Relaxed crystal structures

Cs2RbYBr6 (Fm-3m), relaxed in r2SCAN+rVV10:
{"group": "Fm-3m", "cell": {"a": 11.868}, "sites": [["Cs", "8c", 0.25, 0.25, 0.25], ["Rb", "4a", 0, 0, 0], ["Y", "4b", 0.5, 0.5, 0.5], ["Br", "24e", 0.2671, 0, 0]]}
